Relaxed structures: I4mm Pb2ZrTiO6(110) [perovskite (100)] on R-3m KYS2(10-14)

2 cells of Pb2ZrTiO6(110) on 2 of KYS2(10-14), with [1-10] along [1-210]; the film is strained by +4.2% and +0.2% in the plane and −1.1% along its normal. The learned potential PET-MAD placed the film on the substrate, for up to three pairs of terminations. DFT then relaxed up to 6 Å on each side of the interface, with the rest of the substrate held and the rest of the film rigid, and the same atoms of each slab alone.

The interface (14 K, 60 O, 20 Pb, 28 S, 10 Ti, 14 Y and 10 Zr atoms), relaxed in r2SCAN+rVV10:
156
Lattice="8.0531 0 0 0 8.6315 0 0 0 51.2" pbc="T T F"
K 0.005 5.948 6.622
K 4.032 5.948 6.622
S 2.016 8.435 6.616
S 6.042 8.435 6.616
Y 0 1.541 7
Y 4.026 1.541 7
S 2.015 3.459 6.968
S 6.041 3.459 6.968
S 0.001 1.663 9.644
S 4.027 1.663 9.644
Y 2.013 3.578 9.716
Y 6.039 3.578 9.716
K 2.015 7.832 9.716
K 6.042 7.832 9.716
S 0 5.428 9.895
S 4.026 5.428 9.895
S 2.013 3.556 12.492
S 6.04 3.556 12.492
K 0 1.118 12.672
K 4.027 1.118 12.672
Y 0 5.434 12.672
Y 4.027 5.434 12.672
S 2.013 7.311 12.851
S 6.04 7.311 12.851
S 0 5.435 15.43
S 4.027 5.435 15.43
K 2.013 2.996 15.609
K 6.04 2.996 15.609
Y 2.013 7.312 15.609
Y 6.04 7.312 15.609
S 0 0.558 15.789
S 4.027 0.558 15.789
S 2.013 7.313 18.368
S 6.04 7.313 18.368
Y 0 0.559 18.547
Y 4.027 0.559 18.547
K 0 4.875 18.547
K 4.027 4.875 18.547
S 2.013 2.437 18.727
S 6.04 2.437 18.727
S 4.031 0.532 21.292
S 8.05 0.528 21.296
Y 2.01 2.433 21.448
K 2.014 6.699 21.414
K 6.041 6.691 21.369
Y 6.046 2.433 21.482
S 0.007 4.248 21.802
S 4.023 4.238 21.84
S 1.98 2.29 24.171
S 6.076 2.322 24.246
S 6.052 6.074 24.274
S 2.002 6.118 24.364
K 4.043 8.587 24.434
K 8.024 8.566 24.499
Y 4.029 4.239 24.815
Y 0.014 4.265 24.798
O 4.075 2.496 26.575
O 1.534 4.028 26.636
O 3.963 5.86 26.642
Zr 2.021 2.097 26.721
Ti 6.071 2.196 26.739
O 6.434 4.007 26.69
Ti 2.005 6.591 26.722
Zr 5.985 6.619 26.73
O 2.18 8.373 26.717
O 5.787 8.537 26.693
O 7.963 1.724 26.791
O 0.051 6.387 26.814
Pb 0.038 4.557 28.497
O 5.929 1.871 28.633
O 2.084 6.109 28.609
Pb 8.038 0.275 28.697
Pb 4.042 4.575 28.702
O 5.921 6.159 28.748
O 2.042 1.857 28.755
Pb 4.058 0.204 28.903
O 0.035 1.842 30.644
O 5.953 8.329 30.632
O 2.001 8.452 30.633
O 3.953 1.86 30.71
Ti 2.017 2.228 30.678
Zr 6.038 2.268 30.685
O 1.997 4.014 30.707
O 5.977 4.184 30.714
O 4.046 6.165 30.707
O 7.957 6.248 30.688
Zr 1.988 6.511 30.663
Ti 6.05 6.504 30.667
Pb 0.077 0.293 32.595
O 1.952 1.835 32.59
Pb 4.104 4.609 32.595
O 5.979 6.151 32.59
Pb 4.101 0.297 32.701
O 5.982 1.836 32.718
Pb 0.074 4.613 32.701
O 1.956 6.152 32.718
O 4.05 1.848 34.641
O 7.961 1.851 34.645
Zr 2.001 2.215 34.64
Ti 6.065 2.224 34.64
O 6.001 4.012 34.64
O 1.893 4.138 34.642
O 0.023 6.163 34.641
O 3.934 6.167 34.645
Ti 2.038 6.54 34.64
Zr 6.027 6.531 34.64
O 1.975 8.328 34.64
O 5.92 8.453 34.642
Pb 4.104 0.293 36.568
O 5.979 1.835 36.562
Pb 0.077 4.609 36.568
O 1.952 6.151 36.562
Pb 0.074 0.297 36.674
O 1.956 1.836 36.691
Pb 4.101 4.613 36.674
O 5.982 6.152 36.691
O 0.023 1.848 38.614
O 3.934 1.851 38.618
Ti 2.038 2.224 38.612
Zr 6.027 2.215 38.613
O 1.975 4.012 38.612
O 5.92 4.138 38.614
O 4.05 6.163 38.614
O 7.961 6.167 38.618
Zr 2.001 6.531 38.613
Ti 6.065 6.54 38.612
O 6.001 8.328 38.612
O 1.893 8.453 38.614
Pb 0.087 0.275 40.489
O 1.948 1.84 40.523
Pb 4.114 4.59 40.489
O 5.974 6.156 40.523
Pb 4.128 0.264 40.604
Pb 0.101 4.58 40.604
O 5.957 1.827 40.659
O 1.93 6.143 40.659
O 7.956 1.611 42.499
O 3.929 5.926 42.499
Zr 2.002 2.154 42.636
Ti 6.092 2.271 42.605
O 1.631 4.096 42.623
O 6.25 4.057 42.576
Zr 6.028 6.47 42.636
Ti 2.065 6.587 42.605
O 2.223 8.373 42.576
O 5.657 8.411 42.623
O 4.078 2.036 42.684
O 0.051 6.352 42.684
Pb 4.312 0.396 44.404
O 6.141 1.835 44.441
Pb 0.285 4.711 44.404
O 2.114 6.15 44.441
Pb 8.046 0.457 44.544
Pb 4.019 4.773 44.544
O 1.71 1.845 44.589
O 5.737 6.16 44.589

The strained slab of I4mm Pb2ZrTiO6(110) [perovskite (100)] alone (60 O, 20 Pb, 10 Ti and 10 Zr atoms), relaxed in r2SCAN+rVV10:
100
Lattice="8.0531 0 0 0 8.6315 0 0 0 32" pbc="T T F"
O 0.052 6.187 6.967
O 3.919 6.192 6.969
O 6.015 8.561 7.028
O 1.979 8.368 7.067
O 4.077 1.938 7.178
O 7.957 1.937 7.22
O 1.987 3.944 7.204
O 6.015 3.873 7.244
Ti 1.986 6.602 7.224
Zr 6.015 6.65 7.171
Zr 1.999 1.918 7.261
Ti 6.007 1.952 7.355
Pb 3.997 4.319 8.479
Pb 8.041 4.302 8.468
O 1.98 6.321 8.988
O 6.002 6.378 9.083
O 5.989 1.75 9.159
O 1.994 1.79 9.226
Pb 0.017 0.097 9.404
Pb 4.028 0.064 9.466
O 0.032 1.834 11.128
O 3.944 1.825 11.146
Ti 2.012 2.248 11.143
O 5.969 4.215 11.132
Zr 2.002 6.377 11.095
Ti 6.05 6.434 11.099
O 6.005 8.293 11.101
O 1.936 8.367 11.057
Zr 6.027 2.309 11.161
O 1.999 4.019 11.16
O 4.055 6.241 11.163
O 7.952 6.228 11.166
Pb 0.078 0.281 13.044
O 1.953 1.822 13.039
Pb 4.105 4.596 13.044
O 5.979 6.138 13.039
Pb 4.101 0.284 13.15
O 5.983 1.823 13.167
Pb 0.075 4.6 13.15
O 1.956 6.139 13.167
O 4.051 1.835 15.09
O 7.962 1.838 15.094
Zr 2.001 2.202 15.089
Ti 6.065 2.211 15.089
O 6.002 3.999 15.089
O 1.894 4.125 15.091
O 0.024 6.151 15.09
O 3.935 6.154 15.094
Ti 2.039 6.527 15.089
Zr 6.028 6.518 15.089
O 1.975 8.315 15.089
O 5.921 8.441 15.091
Pb 4.105 0.281 17.017
O 5.979 1.822 17.011
Pb 0.078 4.596 17.017
O 1.953 6.138 17.011
Pb 0.075 0.284 17.123
O 1.956 1.823 17.14
Pb 4.101 4.6 17.123
O 5.983 6.139 17.14
O 0.024 1.835 19.063
O 3.935 1.838 19.067
Ti 2.039 2.211 19.061
Zr 6.028 2.202 19.062
O 1.975 3.999 19.061
O 5.921 4.125 19.064
O 4.051 6.151 19.063
O 7.962 6.154 19.067
Zr 2.001 6.518 19.062
Ti 6.065 6.527 19.061
O 6.002 8.315 19.061
O 1.894 8.441 19.064
Pb 0.088 0.262 20.938
Pb 4.114 4.578 20.938
O 1.948 1.827 20.972
O 5.975 6.143 20.972
Pb 4.128 0.251 21.052
O 5.957 1.815 21.108
Pb 0.102 4.567 21.052
O 1.931 6.13 21.108
O 7.957 1.598 22.948
O 3.93 5.913 22.948
O 6.25 4.044 23.025
O 2.224 8.36 23.025
O 4.079 2.023 23.133
Zr 2.002 2.141 23.085
Ti 6.093 2.258 23.054
O 1.631 4.083 23.072
O 0.052 6.339 23.133
Zr 6.029 6.457 23.085
Ti 2.066 6.574 23.054
O 5.658 8.399 23.072
Pb 4.312 0.383 24.853
O 6.141 1.822 24.89
Pb 0.286 4.699 24.853
O 2.115 6.138 24.89
Pb 8.046 0.444 24.993
O 1.711 1.832 25.038
Pb 4.019 4.76 24.993
O 5.738 6.147 25.038

The interface (14 K, 60 O, 20 Pb, 28 S, 10 Ti, 14 Y and 10 Zr atoms), relaxed in r2SCAN+rVV10:
156
Lattice="8.0531 0 0 0 8.6315 0 0 0 51.84" pbc="T T F"
K 0.005 5.948 6.771
K 4.032 5.948 6.771
S 2.016 8.435 6.765
S 6.042 8.435 6.765
Y 0 1.541 7.149
Y 4.026 1.541 7.149
S 2.015 3.459 7.117
S 6.041 3.459 7.117
S 0.001 1.663 9.793
S 4.027 1.663 9.793
Y 2.013 3.578 9.865
Y 6.039 3.578 9.865
K 2.015 7.832 9.865
K 6.042 7.832 9.865
S 0 5.428 10.044
S 4.026 5.428 10.044
S 2.013 3.556 12.641
S 6.04 3.556 12.641
K 0 1.118 12.82
K 4.027 1.118 12.82
Y 0 5.434 12.82
Y 4.027 5.434 12.82
S 2.013 7.311 13
S 6.04 7.311 13
S 0 5.435 15.579
S 4.027 5.435 15.579
K 2.013 2.996 15.758
K 6.04 2.996 15.758
Y 2.013 7.312 15.758
Y 6.04 7.312 15.758
S 0 0.558 15.938
S 4.027 0.558 15.938
S 2.013 7.313 18.517
S 6.04 7.313 18.517
Y 0 0.559 18.696
Y 4.027 0.559 18.696
K 0 4.875 18.696
K 4.027 4.875 18.696
S 2.013 2.437 18.876
S 6.04 2.437 18.876
S 0.002 0.554 21.445
S 4.029 0.555 21.456
Y 2.013 2.448 21.618
Y 6.045 2.449 21.621
K 2.02 6.727 21.591
K 6.038 6.726 21.598
S 4.029 4.279 21.847
S 0.004 4.287 21.86
S 2.003 2.412 24.398
S 6.056 2.422 24.398
S 2.027 6.157 24.605
S 6.035 6.152 24.623
K 0.003 8.588 24.565
K 4.038 8.625 24.62
Y 0.005 4.306 24.733
Y 4.022 4.288 24.71
O 3.952 3.96 26.939
O 0.007 3.94 26.993
O 7.998 8.143 27.176
Pb 1.99 2.345 27.306
Pb 6.18 2.317 27.326
O 4.024 8.245 27.289
Pb 2.061 6.698 27.355
Pb 6.061 6.696 27.359
O 8.016 2.004 29.013
O 6.103 3.992 29.038
Zr 4.036 4.309 29.041
Zr 0.014 0.041 29.128
Ti 4.047 0.061 29.088
O 4.025 1.896 29.104
O 1.944 3.981 29.075
Ti 0.02 4.31 29.102
O 0.01 6.095 29.164
O 3.97 6.237 29.19
O 2.071 8.4 29.236
O 5.977 8.4 29.26
O 8.01 3.94 31.009
Pb 6.07 2.418 31.12
O 4.027 3.946 31.138
Pb 2.111 6.744 31.089
O 3.997 8.265 31.068
Pb 2.14 2.402 31.178
Pb 6.094 6.759 31.155
O 8.039 8.271 31.186
Ti 0.055 0.036 33.074
Zr 4.044 0.027 33.075
O 8.044 1.824 33.074
O 3.937 1.95 33.076
O 2.067 3.976 33.075
O 5.978 3.979 33.08
Zr 0.017 4.343 33.075
Ti 4.081 4.352 33.074
O 4.018 6.14 33.074
O 7.963 6.266 33.076
O 1.951 8.295 33.08
O 6.093 8.291 33.075
Pb 2.12 2.421 35.002
O 3.995 3.963 34.996
Pb 6.147 6.737 35.002
O 8.022 8.278 34.996
Pb 6.144 2.425 35.108
O 8.025 3.964 35.125
Pb 2.118 6.741 35.108
O 3.999 8.28 35.125
Zr 0.017 0.027 37.047
Ti 4.081 0.036 37.047
O 4.018 1.824 37.047
O 7.963 1.95 37.049
O 6.093 3.976 37.048
Zr 4.044 4.343 37.047
Ti 0.055 4.352 37.047
O 8.044 6.14 37.047
O 3.937 6.266 37.049
O 2.067 8.291 37.048
O 1.951 3.979 37.052
O 5.978 8.295 37.052
Pb 6.147 2.421 38.974
O 8.022 3.963 38.969
Pb 2.12 6.737 38.974
O 3.995 8.278 38.969
Pb 2.118 2.425 39.08
O 3.999 3.964 39.097
Pb 6.144 6.741 39.08
O 8.025 8.28 39.097
Ti 0.074 0.013 41.005
Zr 4.034 0.035 40.989
O 0.057 1.809 41.037
O 3.909 1.958 41.003
O 2.067 3.982 41.007
O 5.981 3.993 40.991
Ti 4.101 4.329 41.005
Zr 0.007 4.351 40.989
O 4.083 6.125 41.037
O 7.936 6.274 41.003
O 1.955 8.309 40.991
O 6.094 8.298 41.007
Pb 2.093 2.352 42.943
Pb 6.119 6.668 42.943
O 3.981 3.998 42.971
O 8.008 8.314 42.971
O 0.038 4.029 43.054
O 4.065 8.345 43.054
Pb 6.261 2.233 43.36
Pb 2.234 6.549 43.36
Ti 4.107 0.072 44.835
Ti 0.08 4.388 44.835
O 0.008 1.857 44.858
O 4.088 1.867 44.912
Zr 4.087 4.231 44.907
O 0.062 6.183 44.912
O 4.034 6.173 44.858
Zr 0.06 8.547 44.907
O 6.192 4.013 45.045
O 2.165 8.328 45.045
O 1.951 4.072 45.073
O 5.978 8.388 45.073

The strained slab of I4mm Pb2ZrTiO6(110) [perovskite (100)] alone (60 O, 20 Pb, 10 Ti and 10 Zr atoms), relaxed in r2SCAN+rVV10:
100
Lattice="8.0531 0 0 0 8.6315 0 0 0 32" pbc="T T F"
O 3.686 4.079 7.018
O 7.715 8.392 7.018
Pb 2.056 2.592 7.074
Pb 6.083 6.907 7.074
Pb 6.411 2.447 7.208
O 0.147 3.931 7.165
Pb 2.384 6.761 7.208
O 4.173 8.245 7.165
O 6.131 4.139 8.921
O 2.104 8.454 8.922
Ti 4.115 0.074 8.996
O 4.25 1.875 8.991
O 7.735 1.915 9.005
Zr 4.068 4.279 8.969
Ti 0.089 4.389 8.997
O 0.223 6.191 8.992
O 3.709 6.23 9.006
Zr 0.042 8.595 8.968
O 1.952 3.76 9.128
O 5.979 8.076 9.127
O 8 3.968 10.943
O 3.974 8.284 10.943
Pb 6.165 2.402 11.002
Pb 2.139 6.718 11.002
Pb 2.136 2.401 11.115
O 4.005 3.963 11.077
Pb 6.162 6.718 11.115
O 8.031 8.279 11.077
Ti 0.059 0.04 12.989
Zr 4.048 0.031 12.989
O 8.048 1.828 12.989
O 3.94 1.953 12.991
O 2.07 3.979 12.99
O 5.981 3.983 12.994
Zr 0.021 4.347 12.989
Ti 4.085 4.355 12.989
O 4.022 6.144 12.989
O 7.967 6.269 12.991
O 1.955 8.299 12.994
O 6.097 8.295 12.99
Pb 2.124 2.425 14.917
O 3.999 3.966 14.911
Pb 6.151 6.741 14.917
O 8.025 8.282 14.911
Pb 6.148 2.429 15.023
O 8.029 3.968 15.04
Pb 2.121 6.745 15.023
O 4.003 8.284 15.04
Zr 0.021 0.031 16.962
Ti 4.085 0.04 16.961
O 4.022 1.828 16.961
O 7.967 1.953 16.963
O 1.955 3.983 16.967
O 6.097 3.979 16.963
Zr 4.048 4.347 16.962
Ti 0.059 4.355 16.961
O 8.048 6.144 16.961
O 3.94 6.269 16.963
O 2.07 8.295 16.963
O 5.981 8.299 16.967
Pb 6.151 2.425 18.889
O 8.025 3.966 18.883
Pb 2.124 6.741 18.889
O 3.999 8.282 18.883
Pb 2.121 2.429 18.995
O 4.003 3.968 19.012
Pb 6.148 6.745 18.995
O 8.029 8.284 19.012
Ti 0.078 0.017 20.92
Zr 4.037 0.039 20.904
O 3.913 1.962 20.918
O 2.071 3.986 20.922
O 5.985 3.997 20.906
Ti 4.105 4.333 20.92
Zr 0.011 4.355 20.904
O 7.94 6.278 20.918
O 1.959 8.313 20.906
O 6.098 8.301 20.922
O 0.061 1.813 20.952
O 4.087 6.128 20.952
Pb 2.097 2.356 22.858
O 3.985 4.002 22.886
Pb 6.123 6.672 22.858
O 8.012 8.317 22.886
O 0.042 4.033 22.968
O 4.069 8.349 22.968
Pb 6.265 2.237 23.275
Pb 2.238 6.553 23.275
Ti 4.111 0.076 24.749
Ti 0.084 4.392 24.749
O 0.012 1.861 24.772
O 4.092 1.871 24.827
Zr 4.091 4.235 24.822
O 0.066 6.186 24.827
O 4.038 6.176 24.772
Zr 0.064 8.55 24.822
O 6.196 4.016 24.959
O 1.955 4.075 24.988
O 2.169 8.332 24.959
O 5.982 8.391 24.988
